Relaxed structures from a DFT study of an adlayer of CHC on Al-terminated θ-CuAl2(001)

They can include metastable forms and reference structures, such as a clean host or a free molecule. Learned potentials proposed many of the starting structures, and made any amorphous part.

A slab (Al64C18Cu24H9), relaxed in rev-vdW-DF2 with the first 48 atoms held:
115
Lattice="12.0884 0 0 0 12.0884 0 0 0 25" pbc="T T F"
Al 3.979 0.957 6
Al 10.023 0.957 6
Al 0.957 2.065 6
Al 7.001 2.065 6
Al 5.088 3.979 6
Al 11.132 3.979 6
Al 2.065 5.088 6
Al 8.11 5.088 6
Al 3.979 7.001 6
Al 10.023 7.001 6
Al 0.957 8.11 6
Al 7.001 8.11 6
Al 5.088 10.023 6
Al 11.132 10.023 6
Al 2.065 11.132 6
Al 8.11 11.132 6
Cu 0 0 7.218
Cu 6.044 0 7.218
Cu 3.022 3.022 7.218
Cu 9.066 3.022 7.218
Cu 0 6.044 7.218
Cu 6.044 6.044 7.218
Cu 3.022 9.066 7.218
Cu 9.066 9.066 7.218
Al 2.065 0.957 8.435
Al 8.11 0.957 8.435
Al 5.088 2.065 8.435
Al 11.132 2.065 8.435
Al 0.957 3.979 8.435
Al 7.001 3.979 8.435
Al 3.979 5.088 8.435
Al 10.023 5.088 8.435
Al 2.065 7.001 8.435
Al 8.11 7.001 8.435
Al 5.088 8.11 8.435
Al 11.132 8.11 8.435
Al 0.957 10.023 8.435
Al 7.001 10.023 8.435
Al 3.979 11.132 8.435
Al 10.023 11.132 8.435
Cu 0 0 9.653
Cu 6.044 0 9.653
Cu 3.022 3.022 9.653
Cu 9.066 3.022 9.653
Cu 0 6.044 9.653
Cu 6.044 6.044 9.653
Cu 3.022 9.066 9.653
Cu 9.066 9.066 9.653
Al 5.171 3.931 10.67
Al 8.111 5.053 10.747
Al 10.009 6.931 10.698
Al 11.025 10.056 10.733
Al 10.203 1.005 10.836
Al 11.162 3.999 10.761
Al 2.11 5.117 10.771
Al 0.827 8.137 10.764
Al 6.975 8.105 10.802
Al 8.125 11.051 10.831
Al 2.142 11.162 10.754
Al 7.129 2.126 10.927
Al 4.088 7.035 10.85
Al 5.147 10.089 10.851
Al 4.048 0.924 10.975
Al 1.003 1.995 11.065
Cu 3.11 3.126 12.137
Cu 9.321 3.089 12.108
Cu 0.074 5.89 12.108
Cu 6.245 6.099 12.099
Cu 8.986 8.838 12.053
Cu 0.03 11.821 12.133
Cu 3.375 9.082 12.187
Cu 6.255 12.007 12.196
C 0.421 7.84 12.84
Al 8.652 0.609 12.92
Al 2.223 7.055 12.918
C 4.55 0.883 12.976
C 7.674 2.294 13.04
Al 4.274 5.078 13.018
Al 1.186 9.802 12.999
C 1.348 2.355 13.053
Al 5.479 2.611 13.055
Al 10.455 7.298 13.318
Al 7.834 4.755 13.438
Al 10.575 10.191 13.402
Al 10.951 4.197 13.602
Al 1.575 4.441 13.552
Al 4.964 7.695 13.63
Al 7.635 10.266 13.623
Al 1.871 0.547 13.71
Al 4.467 10.678 13.665
Al 7.731 7.511 13.805
C 11.853 8.672 13.983
C 3.761 0.372 14.092
Al 11.288 1.142 14.068
C 0.345 2.887 14.112
C 7.074 3.064 14.143
C 2.812 5.769 14.323
C 8.996 6.118 14.384
C 9.217 11.28 14.405
C 6.428 8.759 14.53
C 10.255 5.638 14.79
C 3.99 6.336 14.843
C 9.552 0.474 14.871
C 5.882 9.999 14.886
H 0.116 8.454 15.006
H 4.016 0.703 15.116
H 7.103 2.666 15.17
H 0.698 2.803 15.163
C 0.793 0.216 15.387
H 8.854 1.047 15.511
H 10.856 6.194 15.545
H 6.372 10.63 15.663
H 4.43 5.967 15.79
C 0.405 11.843 16.46
H 0.036 11.454 17.39

A slab (Al64C18Cu24H9), relaxed in rev-vdW-DF2 with the first 48 atoms held:
115
Lattice="12.0884 0 0 0 12.0884 0 0 0 25" pbc="T T F"
Al 3.979 0.957 6
Al 10.023 0.957 6
Al 0.957 2.065 6
Al 7.001 2.065 6
Al 5.088 3.979 6
Al 11.132 3.979 6
Al 2.065 5.088 6
Al 8.11 5.088 6
Al 3.979 7.001 6
Al 10.023 7.001 6
Al 0.957 8.11 6
Al 7.001 8.11 6
Al 5.088 10.023 6
Al 11.132 10.023 6
Al 2.065 11.132 6
Al 8.11 11.132 6
Cu 0 0 7.218
Cu 6.044 0 7.218
Cu 3.022 3.022 7.218
Cu 9.066 3.022 7.218
Cu 0 6.044 7.218
Cu 6.044 6.044 7.218
Cu 3.022 9.066 7.218
Cu 9.066 9.066 7.218
Al 2.065 0.957 8.435
Al 8.11 0.957 8.435
Al 5.088 2.065 8.435
Al 11.132 2.065 8.435
Al 0.957 3.979 8.435
Al 7.001 3.979 8.435
Al 3.979 5.088 8.435
Al 10.023 5.088 8.435
Al 2.065 7.001 8.435
Al 8.11 7.001 8.435
Al 5.088 8.11 8.435
Al 11.132 8.11 8.435
Al 0.957 10.023 8.435
Al 7.001 10.023 8.435
Al 3.979 11.132 8.435
Al 10.023 11.132 8.435
Cu 0 0 9.653
Cu 6.044 0 9.653
Cu 3.022 3.022 9.653
Cu 9.066 3.022 9.653
Cu 0 6.044 9.653
Cu 6.044 6.044 9.653
Cu 3.022 9.066 9.653
Cu 9.066 9.066 9.653
Al 5.182 3.913 10.623
Al 8.114 5.055 10.75
Al 10.028 6.95 10.706
Al 11.035 10.031 10.703
Al 10.152 0.936 10.847
Al 11.102 4.077 10.788
Al 2.118 5.147 10.757
Al 6.955 8.107 10.773
Al 5.143 10.082 10.834
Al 8.092 11.031 10.849
Al 2.115 11.094 10.799
Al 4.067 0.897 10.938
Al 0.908 2.107 10.896
Al 7.136 2.129 10.934
Al 4.067 7.071 10.86
Al 0.869 8.174 10.902
Cu 3.104 3.111 12.065
Cu 6.226 6.128 12.111
Cu 8.934 8.825 12.055
Cu 0.043 11.748 12.138
Cu 9.37 3.03 12.158
Cu 0.125 5.945 12.152
Cu 3.339 9.145 12.152
Cu 6.169 11.98 12.192
Al 8.516 0.577 12.937
C 1.34 2.423 12.892
Al 4.215 5.09 12.873
Al 2.168 0.631 13.017
C 4.549 0.926 12.994
C 7.617 2.3 13.012
Al 5.443 2.665 13.047
C 0.527 7.947 12.98
Al 2.286 7.118 13.114
Al 10.41 7.241 13.316
Al 1.187 9.895 13.349
Al 7.808 4.756 13.433
Al 10.531 10.199 13.362
Al 11.107 1.341 13.641
Al 10.979 4.227 13.64
Al 1.581 4.437 13.558
Al 4.931 7.71 13.602
Al 7.605 10.262 13.673
Al 7.695 7.514 13.826
C 11.693 8.633 14.01
C 3.779 0.359 14.096
C 0.39 2.824 14.052
C 7.043 3.077 14.131
Al 4.046 10.513 14.108
C 2.937 5.614 14.329
C 8.948 6.102 14.399
C 9.214 11.308 14.384
C 6.371 8.766 14.542
C 9.636 0.503 14.793
C 10.2 5.624 14.837
C 3.59 6.736 14.87
C 5.774 9.953 14.961
H 3.787 0.859 15.083
H 0.755 2.588 15.072
H 11.959 8.46 15.067
C 2.038 10.041 15.15
H 7.085 2.673 15.154
H 9.036 1.079 15.526
H 10.768 6.165 15.624
H 6.298 10.622 15.687
H 3.391 7.075 15.904
C 2.705 10.036 16.186
H 3.239 10.031 17.118

A slab (Al64C20Cu24H10), relaxed in rev-vdW-DF2 with the first 48 atoms held:
118
Lattice="12.0884 0 0 0 12.0884 0 0 0 25" pbc="T T F"
Al 3.979 0.957 6
Al 10.023 0.957 6
Al 0.957 2.065 6
Al 7.001 2.065 6
Al 5.088 3.979 6
Al 11.132 3.979 6
Al 2.065 5.088 6
Al 8.11 5.088 6
Al 3.979 7.001 6
Al 10.023 7.001 6
Al 0.957 8.11 6
Al 7.001 8.11 6
Al 5.088 10.023 6
Al 11.132 10.023 6
Al 2.065 11.132 6
Al 8.11 11.132 6
Cu 0 0 7.218
Cu 6.044 0 7.218
Cu 3.022 3.022 7.218
Cu 9.066 3.022 7.218
Cu 0 6.044 7.218
Cu 6.044 6.044 7.218
Cu 3.022 9.066 7.218
Cu 9.066 9.066 7.218
Al 2.065 0.957 8.435
Al 8.11 0.957 8.435
Al 5.088 2.065 8.435
Al 11.132 2.065 8.435
Al 0.957 3.979 8.435
Al 7.001 3.979 8.435
Al 3.979 5.088 8.435
Al 10.023 5.088 8.435
Al 2.065 7.001 8.435
Al 8.11 7.001 8.435
Al 5.088 8.11 8.435
Al 11.132 8.11 8.435
Al 0.957 10.023 8.435
Al 7.001 10.023 8.435
Al 3.979 11.132 8.435
Al 10.023 11.132 8.435
Cu 0 0 9.653
Cu 6.044 0 9.653
Cu 3.022 3.022 9.653
Cu 9.066 3.022 9.653
Cu 0 6.044 9.653
Cu 6.044 6.044 9.653
Cu 3.022 9.066 9.653
Cu 9.066 9.066 9.653
Al 10.082 0.851 10.707
Al 11.001 3.963 10.742
Al 11.215 9.982 10.718
Al 8.116 10.972 10.741
Al 2.131 11.096 10.745
Al 4.12 0.976 10.816
Al 0.915 2.129 10.799
Al 6.921 2.147 10.816
Al 5.043 4.091 10.841
Al 10.028 6.893 10.75
Al 3.957 6.983 10.833
Al 5.042 10.113 10.751
Al 2.11 5.034 10.857
Al 6.955 8.178 10.91
Al 8.068 4.954 11.021
Al 1.031 7.996 11.137
Cu 0.035 5.707 12.013
Cu 9.411 8.889 12.091
Cu 3.193 9.072 12.097
Cu 0.155 11.886 12.088
Cu 6.223 11.952 12.072
Cu 9.217 2.763 12.19
Cu 3.335 2.932 12.209
Cu 6.021 5.963 12.248
Al 8.525 0.445 12.765
Al 2.418 0.714 12.838
C 0.758 1.772 12.774
C 7.2 1.881 12.776
C 6.778 7.988 12.938
Al 8.338 6.776 13.188
C 1.175 8.31 13.179
Al 3.93 5.048 13.335
Al 11.123 7.556 13.32
Al 10.871 10.393 13.443
Al 4.858 10.482 13.427
Al 10.767 4.009 13.543
Al 1.403 4.265 13.52
Al 4.703 7.757 13.48
Al 7.832 10.138 13.523
Al 1.619 10.341 13.532
Al 10.933 1.272 13.62
Al 4.959 1.479 13.716
C 0.283 2.659 13.922
C 6.667 2.461 14.019
C 11.633 5.715 14.046
C 6.286 8.995 14.015
Al 6.506 4.399 14.14
Al 2.12 6.883 14.197
C 0.172 9.019 14.169
C 9.113 11.378 14.316
C 3.005 11.513 14.254
C 4.188 12.025 14.828
H 0.619 2.352 14.936
C 0.727 5.697 14.917
C 10.236 11.98 14.912
H 7.127 2.066 14.953
C 7.848 5.477 15.083
H 6.413 8.66 15.062
C 4.637 4.63 15.179
H 0.334 8.798 15.243
C 8.704 6.371 15.301
C 3.8 7.771 15.278
H 4.585 11.621 15.784
H 0.642 5.254 15.922
H 9.406 6.901 15.927
H 10.573 11.701 15.928
C 2.989 7.79 16.215
C 5.13 4.554 16.309
H 2.375 7.836 17.095
H 5.529 4.484 17.303

A slab (Al64C20Cu24H10), relaxed in rev-vdW-DF2 with the first 48 atoms held:
118
Lattice="12.0884 0 0 0 12.0884 0 0 0 25" pbc="T T F"
Al 3.979 0.957 6
Al 10.023 0.957 6
Al 0.957 2.065 6
Al 7.001 2.065 6
Al 5.088 3.979 6
Al 11.132 3.979 6
Al 2.065 5.088 6
Al 8.11 5.088 6
Al 3.979 7.001 6
Al 10.023 7.001 6
Al 0.957 8.11 6
Al 7.001 8.11 6
Al 5.088 10.023 6
Al 11.132 10.023 6
Al 2.065 11.132 6
Al 8.11 11.132 6
Cu 0 0 7.218
Cu 6.044 0 7.218
Cu 3.022 3.022 7.218
Cu 9.066 3.022 7.218
Cu 0 6.044 7.218
Cu 6.044 6.044 7.218
Cu 3.022 9.066 7.218
Cu 9.066 9.066 7.218
Al 2.065 0.957 8.435
Al 8.11 0.957 8.435
Al 5.088 2.065 8.435
Al 11.132 2.065 8.435
Al 0.957 3.979 8.435
Al 7.001 3.979 8.435
Al 3.979 5.088 8.435
Al 10.023 5.088 8.435
Al 2.065 7.001 8.435
Al 8.11 7.001 8.435
Al 5.088 8.11 8.435
Al 11.132 8.11 8.435
Al 0.957 10.023 8.435
Al 7.001 10.023 8.435
Al 3.979 11.132 8.435
Al 10.023 11.132 8.435
Cu 0 0 9.653
Cu 6.044 0 9.653
Cu 3.022 3.022 9.653
Cu 9.066 3.022 9.653
Cu 0 6.044 9.653
Cu 6.044 6.044 9.653
Cu 3.022 9.066 9.653
Cu 9.066 9.066 9.653
Al 2.208 5.21 10.627
Al 4.008 0.807 10.722
Al 5.042 3.937 10.691
Al 11.124 4.072 10.739
Al 11.102 9.964 10.728
Al 5.117 10.071 10.735
Al 8.25 11.151 10.711
Al 8.085 4.952 10.774
Al 10.097 6.89 10.763
Al 2.043 11.024 10.771
Al 10.216 0.988 10.86
Al 0.917 2.135 10.868
Al 6.966 8.131 10.92
Al 7.012 2.129 10.954
Al 1.005 8.184 11.063
Al 4.243 6.935 11.189
Cu 3.292 9.114 12.047
Cu 3.342 2.674 12.112
Cu 9.415 2.998 12.136
Cu 0.299 5.897 12.059
Cu 0.066 11.781 12.096
Cu 6.323 11.862 12.129
Cu 6.16 5.598 12.21
Cu 9.328 8.737 12.172
Al 8.378 6.537 12.845
Al 2.21 0.621 12.875
Al 8.573 0.746 12.94
C 1.305 2.39 12.854
C 7.369 8.296 12.92
C 6.922 1.811 12.968
Al 1.792 4.322 13.249
Al 2.548 6.909 13.201
C 0.977 8.046 13.173
C 4.443 6.165 13.338
Al 4.819 3.962 13.453
Al 11.037 4.356 13.451
Al 4.965 10.221 13.462
Al 10.84 10.229 13.451
Al 7.808 10.286 13.469
Al 4.949 1.242 13.563
Al 11.157 1.405 13.623
Al 11.036 7.386 13.587
Al 1.662 10.194 13.562
C 0.413 2.925 14.024
C 6.422 2.711 14.098
C 6.488 8.797 14.087
Al 7.465 4.468 14.216
C 3.393 5.248 14.158
C 0.219 8.909 14.198
C 9.216 5.365 14.253
C 9.34 11.301 14.304
C 2.992 11.482 14.254
C 9.681 0.522 14.738
Al 5.219 7.379 14.661
C 10.384 5.929 14.824
C 4.23 11.881 14.774
H 0.78 2.727 15.049
H 6.521 2.31 15.131
H 7.019 8.878 15.071
H 3.398 5.413 15.25
H 0.415 8.686 15.263
H 9.025 1.067 15.448
C 6.507 5.564 15.64
H 4.638 11.442 15.709
H 10.757 5.622 15.821
C 3.823 8.154 15.796
C 6.134 6.335 16.534
C 2.999 8.71 16.514
H 2.285 9.209 17.14
H 5.865 6.893 17.413

A slab (Al64C20Cu24H10), relaxed in rev-vdW-DF2 with the first 48 atoms held:
118
Lattice="12.0884 0 0 0 12.0884 0 0 0 25" pbc="T T F"
Al 3.979 0.957 6
Al 10.023 0.957 6
Al 0.957 2.065 6
Al 7.001 2.065 6
Al 5.088 3.979 6
Al 11.132 3.979 6
Al 2.065 5.088 6
Al 8.11 5.088 6
Al 3.979 7.001 6
Al 10.023 7.001 6
Al 0.957 8.11 6
Al 7.001 8.11 6
Al 5.088 10.023 6
Al 11.132 10.023 6
Al 2.065 11.132 6
Al 8.11 11.132 6
Cu 0 0 7.218
Cu 6.044 0 7.218
Cu 3.022 3.022 7.218
Cu 9.066 3.022 7.218
Cu 0 6.044 7.218
Cu 6.044 6.044 7.218
Cu 3.022 9.066 7.218
Cu 9.066 9.066 7.218
Al 2.065 0.957 8.435
Al 8.11 0.957 8.435
Al 5.088 2.065 8.435
Al 11.132 2.065 8.435
Al 0.957 3.979 8.435
Al 7.001 3.979 8.435
Al 3.979 5.088 8.435
Al 10.023 5.088 8.435
Al 2.065 7.001 8.435
Al 8.11 7.001 8.435
Al 5.088 8.11 8.435
Al 11.132 8.11 8.435
Al 0.957 10.023 8.435
Al 7.001 10.023 8.435
Al 3.979 11.132 8.435
Al 10.023 11.132 8.435
Cu 0 0 9.653
Cu 6.044 0 9.653
Cu 3.022 3.022 9.653
Cu 9.066 3.022 9.653
Cu 0 6.044 9.653
Cu 6.044 6.044 9.653
Cu 3.022 9.066 9.653
Cu 9.066 9.066 9.653
Al 2.207 5.209 10.626
Al 4.007 0.806 10.721
Al 5.043 3.935 10.69
Al 11.125 4.072 10.739
Al 11.102 9.963 10.728
Al 5.117 10.071 10.734
Al 8.25 11.151 10.711
Al 8.085 4.952 10.774
Al 10.097 6.89 10.763
Al 2.042 11.023 10.772
Al 10.216 0.988 10.86
Al 0.917 2.134 10.868
Al 6.966 8.13 10.92
Al 7.012 2.128 10.954
Al 1.006 8.183 11.062
Al 4.242 6.933 11.191
Cu 3.293 9.114 12.046
Cu 3.342 2.671 12.112
Cu 9.416 2.998 12.136
Cu 0.299 5.899 12.06
Cu 0.066 11.78 12.096
Cu 6.323 11.862 12.129
Cu 6.161 5.596 12.209
Cu 9.327 8.737 12.172
Al 8.377 6.536 12.847
Al 2.209 0.62 12.876
Al 8.574 0.745 12.941
C 1.305 2.39 12.854
C 7.367 8.295 12.921
C 6.922 1.81 12.968
Al 1.793 4.322 13.247
Al 2.55 6.913 13.208
C 0.973 8.041 13.171
C 4.444 6.162 13.335
Al 4.82 3.959 13.451
Al 11.038 4.356 13.452
Al 4.964 10.222 13.46
Al 10.839 10.228 13.45
Al 7.807 10.285 13.469
Al 4.949 1.24 13.564
Al 11.158 1.404 13.624
Al 11.033 7.386 13.588
Al 1.661 10.191 13.56
C 0.413 2.925 14.023
C 6.421 2.71 14.098
C 6.485 8.799 14.088
Al 7.465 4.467 14.216
C 3.394 5.246 14.156
C 0.218 8.907 14.197
C 9.216 5.364 14.254
C 9.34 11.301 14.305
C 2.99 11.479 14.254
C 9.682 0.521 14.738
Al 5.217 7.378 14.658
C 10.384 5.928 14.824
C 4.229 11.878 14.774
H 0.781 2.728 15.049
H 6.521 2.309 15.132
H 7.015 8.88 15.072
H 3.402 5.409 15.248
H 0.413 8.683 15.262
H 9.026 1.066 15.448
C 6.506 5.565 15.638
H 4.637 11.44 15.709
H 10.757 5.621 15.822
C 3.809 8.14 15.789
C 6.134 6.341 16.528
C 2.973 8.678 16.506
H 2.248 9.16 17.132
H 5.868 6.902 17.406

A slab (Al64C20Cu24H10), relaxed in rev-vdW-DF2 with the first 48 atoms held:
118
Lattice="12.0884 0 0 0 12.0884 0 0 0 25" pbc="T T F"
Al 3.979 0.957 6
Al 10.023 0.957 6
Al 0.957 2.065 6
Al 7.001 2.065 6
Al 5.088 3.979 6
Al 11.132 3.979 6
Al 2.065 5.088 6
Al 8.11 5.088 6
Al 3.979 7.001 6
Al 10.023 7.001 6
Al 0.957 8.11 6
Al 7.001 8.11 6
Al 5.088 10.023 6
Al 11.132 10.023 6
Al 2.065 11.132 6
Al 8.11 11.132 6
Cu 0 0 7.218
Cu 6.044 0 7.218
Cu 3.022 3.022 7.218
Cu 9.066 3.022 7.218
Cu 0 6.044 7.218
Cu 6.044 6.044 7.218
Cu 3.022 9.066 7.218
Cu 9.066 9.066 7.218
Al 2.065 0.957 8.435
Al 8.11 0.957 8.435
Al 5.088 2.065 8.435
Al 11.132 2.065 8.435
Al 0.957 3.979 8.435
Al 7.001 3.979 8.435
Al 3.979 5.088 8.435
Al 10.023 5.088 8.435
Al 2.065 7.001 8.435
Al 8.11 7.001 8.435
Al 5.088 8.11 8.435
Al 11.132 8.11 8.435
Al 0.957 10.023 8.435
Al 7.001 10.023 8.435
Al 3.979 11.132 8.435
Al 10.023 11.132 8.435
Cu 0 0 9.653
Cu 6.044 0 9.653
Cu 3.022 3.022 9.653
Cu 9.066 3.022 9.653
Cu 0 6.044 9.653
Cu 6.044 6.044 9.653
Cu 3.022 9.066 9.653
Cu 9.066 9.066 9.653
Al 5.134 3.851 10.706
Al 2.175 5.15 10.656
Al 5.106 10.092 10.697
Al 8.198 11.193 10.694
Al 11.049 4.073 10.772
Al 8.107 4.965 10.841
Al 10.092 6.932 10.781
Al 11.049 10.03 10.791
Al 2.117 11.101 10.763
Al 4.088 0.88 10.864
Al 10.158 0.948 10.942
Al 7.148 2.018 10.883
Al 0.881 2.139 10.864
Al 6.965 8.14 10.862
Al 0.973 8.265 11.07
Al 4.224 6.871 11.15
Cu 3.167 2.796 12.04
Cu 0.244 5.917 12.02
Cu 6.215 0.004 12.1
Cu 9.341 8.864 12.148
Cu 3.375 9.07 12.089
Cu 0.085 11.77 12.066
Cu 9.262 2.917 12.233
Cu 6.207 5.566 12.32
C 7.331 8.396 12.844
C 1.105 2.337 12.927
Al 8.367 6.682 12.921
Al 2.253 0.702 12.963
Al 2.394 6.874 13.088
C 0.99 8.213 13.203
Al 7.7 10.447 13.239
Al 1.78 4.359 13.29
C 4.411 6.142 13.259
Al 4.727 3.964 13.432
Al 10.936 4.433 13.425
Al 4.948 10.448 13.387
Al 11.197 1.519 13.509
Al 11.059 7.626 13.473
Al 1.606 10.236 13.463
Al 7.57 1.541 13.561
Al 10.91 10.467 13.814
Al 4.842 1.056 14.028
C 0.371 3.137 14.029
Al 7.993 4.316 14.009
C 6.47 8.949 13.976
C 3.363 5.364 14.137
Al 4.793 7.891 14.095
C 9.382 5.608 14.34
C 0.249 9.001 14.281
C 9.143 11.243 14.317
C 2.94 11.406 14.272
C 5.803 2.68 14.522
C 8.815 0.43 14.657
C 10.553 6.23 14.775
H 6.899 8.908 14.998
C 4.123 11.582 14.999
C 11.761 0.489 15.117
H 0.604 2.843 15.066
C 6.995 3.056 15.136
H 3.404 5.573 15.218
H 9.485 1.02 15.322
H 0.477 8.724 15.325
H 11.094 5.877 15.678
C 3.812 8.144 15.755
H 4.358 10.941 15.868
H 7.425 2.452 15.957
C 0.156 11.944 16.053
C 3.143 8.289 16.77
H 0.583 11.399 16.872
H 2.581 8.414 17.675

A slab (Al64C24Cu24H12), relaxed in rev-vdW-DF2 with the first 48 atoms held:
124
Lattice="12.0884 0 0 0 12.0884 0 0 0 25" pbc="T T F"
Al 3.979 0.957 6
Al 10.023 0.957 6
Al 0.957 2.065 6
Al 7.001 2.065 6
Al 5.088 3.979 6
Al 11.132 3.979 6
Al 2.065 5.088 6
Al 8.11 5.088 6
Al 3.979 7.001 6
Al 10.023 7.001 6
Al 0.957 8.11 6
Al 7.001 8.11 6
Al 5.088 10.023 6
Al 11.132 10.023 6
Al 2.065 11.132 6
Al 8.11 11.132 6
Cu 0 0 7.218
Cu 6.044 0 7.218
Cu 3.022 3.022 7.218
Cu 9.066 3.022 7.218
Cu 0 6.044 7.218
Cu 6.044 6.044 7.218
Cu 3.022 9.066 7.218
Cu 9.066 9.066 7.218
Al 2.065 0.957 8.435
Al 8.11 0.957 8.435
Al 5.088 2.065 8.435
Al 11.132 2.065 8.435
Al 0.957 3.979 8.435
Al 7.001 3.979 8.435
Al 3.979 5.088 8.435
Al 10.023 5.088 8.435
Al 2.065 7.001 8.435
Al 8.11 7.001 8.435
Al 5.088 8.11 8.435
Al 11.132 8.11 8.435
Al 0.957 10.023 8.435
Al 7.001 10.023 8.435
Al 3.979 11.132 8.435
Al 10.023 11.132 8.435
Cu 0 0 9.653
Cu 6.044 0 9.653
Cu 3.022 3.022 9.653
Cu 9.066 3.022 9.653
Cu 0 6.044 9.653
Cu 6.044 6.044 9.653
Cu 3.022 9.066 9.653
Cu 9.066 9.066 9.653
Al 2.171 11.243 10.631
Al 10.046 0.917 10.728
Al 8.192 5.028 10.741
Al 5.065 10.058 10.671
Al 11.144 3.915 10.818
Al 5.09 3.977 10.833
Al 2.066 5.066 10.755
Al 10.154 7.064 10.8
Al 6.908 8.163 10.803
Al 0.899 8.276 10.806
Al 11.026 10.138 10.765
Al 1.119 2.12 10.92
Al 7.052 2.154 10.944
Al 8.137 11.079 10.86
Al 4.109 0.985 11.014
Al 4.018 6.92 11.238
Cu 0.142 0.022 11.907
Cu 9.23 2.893 12.102
Cu 6.29 5.831 12.122
Cu 12.03 5.873 12.079
Cu 3.129 9.37 12.105
Cu 6.344 0.1 12.205
Cu 9.228 9.109 12.212
Cu 3.247 2.926 12.351
Al 8.549 6.71 12.818
C 7.047 7.99 12.789
C 1.256 8.901 12.762
C 7.573 1.843 12.907
Al 1.766 7.013 12.999
C 4.101 0.989 13.085
Al 4.457 11.029 13.141
Al 11.226 1.982 13.154
C 3.74 6.716 13.336
Al 8.891 0.453 13.449
Al 7.146 10.229 13.443
Al 1.584 4.323 13.455
Al 10.531 4.558 13.545
Al 10.91 10.501 13.47
Al 1.594 10.936 13.505
Al 4.485 4.85 13.582
Al 11.03 7.652 13.62
C 0.108 0.288 13.87
C 0.316 9.203 13.95
C 3.127 0.168 14.046
C 6.444 8.452 14.03
C 7.041 2.62 14.064
Al 7.342 4.593 14.148
Al 4.486 8.363 14.126
C 2.788 5.852 14.233
Al 1.66 1.527 14.272
Al 5.101 2.201 14.251
C 10.738 0.236 14.356
C 11.926 3.467 14.385
C 9.061 5.601 14.441
C 9.582 6.853 14.825
H 6.944 8.138 14.97
H 0.732 9.02 14.961
C 7.989 11.532 14.966
H 3.524 0.064 15.078
H 7.379 2.235 15.062
C 0.926 3.13 15.196
C 5.523 5.085 15.287
H 2.825 6.071 15.313
H 10.597 0.306 15.45
H 9.072 7.448 15.612
C 3.615 9.011 15.751
C 7.394 11.017 15.915
C 4.4 2.144 16.073
H 1.202 3.68 16.113
C 6.347 5.247 16.195
C 3.023 9.508 16.701
H 6.837 10.575 16.723
H 6.978 5.388 17.053
C 3.963 2.125 17.215
H 2.522 9.933 17.549
H 3.585 2.123 18.219

A slab (Al64C24Cu24H12), relaxed in rev-vdW-DF2 with the first 48 atoms held:
124
Lattice="12.0884 0 0 0 12.0884 0 0 0 25" pbc="T T F"
Al 3.979 0.957 6
Al 10.023 0.957 6
Al 0.957 2.065 6
Al 7.001 2.065 6
Al 5.088 3.979 6
Al 11.132 3.979 6
Al 2.065 5.088 6
Al 8.11 5.088 6
Al 3.979 7.001 6
Al 10.023 7.001 6
Al 0.957 8.11 6
Al 7.001 8.11 6
Al 5.088 10.023 6
Al 11.132 10.023 6
Al 2.065 11.132 6
Al 8.11 11.132 6
Cu 0 0 7.218
Cu 6.044 0 7.218
Cu 3.022 3.022 7.218
Cu 9.066 3.022 7.218
Cu 0 6.044 7.218
Cu 6.044 6.044 7.218
Cu 3.022 9.066 7.218
Cu 9.066 9.066 7.218
Al 2.065 0.957 8.435
Al 8.11 0.957 8.435
Al 5.088 2.065 8.435
Al 11.132 2.065 8.435
Al 0.957 3.979 8.435
Al 7.001 3.979 8.435
Al 3.979 5.088 8.435
Al 10.023 5.088 8.435
Al 2.065 7.001 8.435
Al 8.11 7.001 8.435
Al 5.088 8.11 8.435
Al 11.132 8.11 8.435
Al 0.957 10.023 8.435
Al 7.001 10.023 8.435
Al 3.979 11.132 8.435
Al 10.023 11.132 8.435
Cu 0 0 9.653
Cu 6.044 0 9.653
Cu 3.022 3.022 9.653
Cu 9.066 3.022 9.653
Cu 0 6.044 9.653
Cu 6.044 6.044 9.653
Cu 3.022 9.066 9.653
Cu 9.066 9.066 9.653
Al 2.169 11.237 10.631
Al 10.042 0.911 10.712
Al 8.195 5.03 10.741
Al 2.068 5.067 10.748
Al 5.066 10.064 10.679
Al 11.155 3.913 10.814
Al 5.095 3.967 10.825
Al 10.16 7.063 10.805
Al 6.91 8.159 10.803
Al 0.902 8.273 10.805
Al 11.027 10.129 10.764
Al 1.13 2.111 10.928
Al 7.054 2.147 10.95
Al 8.121 11.066 10.882
Al 4.104 0.974 11.011
Al 4.027 6.923 11.209
Cu 0.142 0.008 11.906
Cu 9.244 2.894 12.099
Cu 6.289 5.82 12.122
Cu 12.047 5.871 12.079
Cu 3.141 9.367 12.109
Cu 6.31 0.1 12.194
Cu 9.229 9.093 12.212
Cu 3.263 2.913 12.357
Al 8.547 6.707 12.821
C 7.098 8.051 12.792
C 1.266 8.899 12.761
C 7.578 1.854 12.92
Al 1.794 7.013 12.988
C 4.13 0.97 13.083
Al 11.253 1.99 13.141
Al 4.482 11 13.181
Al 8.937 0.469 13.341
C 3.778 6.709 13.31
Al 1.603 4.321 13.45
Al 10.543 4.561 13.546
Al 7.205 10.275 13.458
Al 10.91 10.483 13.473
Al 1.6 10.932 13.506
Al 4.497 4.83 13.583
Al 11.045 7.642 13.619
C 0.109 0.284 13.867
C 0.325 9.196 13.949
C 3.139 0.161 14.041
C 6.472 8.487 14.03
C 7.057 2.629 14.068
Al 4.516 8.348 14.126
Al 7.348 4.603 14.153
C 2.817 5.854 14.216
C 10.736 0.235 14.341
Al 1.669 1.525 14.262
Al 5.122 2.182 14.258
C 11.943 3.469 14.384
C 9.071 5.602 14.444
C 9.6 6.85 14.829
C 7.901 11.43 14.948
H 6.988 8.217 14.975
H 0.744 9.014 14.958
H 3.526 0.065 15.079
H 7.415 2.251 15.063
C 0.941 3.128 15.196
C 5.529 5.077 15.291
H 2.854 6.085 15.293
H 10.574 0.306 15.431
H 9.096 7.446 15.618
C 3.59 8.98 15.724
C 7.825 11.98 16.049
C 4.442 2.111 16.087
H 1.216 3.675 16.114
C 6.35 5.26 16.198
C 2.956 9.472 16.649
H 7.744 0.36 17.012
H 6.978 5.429 17.054
C 4.019 2.077 17.234
H 2.425 9.893 17.481
H 3.65 2.059 18.241
